Relaxed crystal structures

Cu2CdSiTe3Se (Cm), relaxed in r2SCAN+rVV10:
{"group": "Cm", "cell": {"a": 8.496, "b": 8.529, "c": 7.117, "beta": 125.87}, "sites": [["Cu", "4b", 0, 0.2375, 0], ["Cd", "2a", 0.485, 0, 0.4785], ["Si", "2a", 0.0056, 0, 0.4796], ["Te", "2a", 0.636, 0, 0.2134], ["Te", "4b", 0.1318, 0.2303, 0.7567], ["Se", "2a", 0.0949, 0, 0.2269]]}
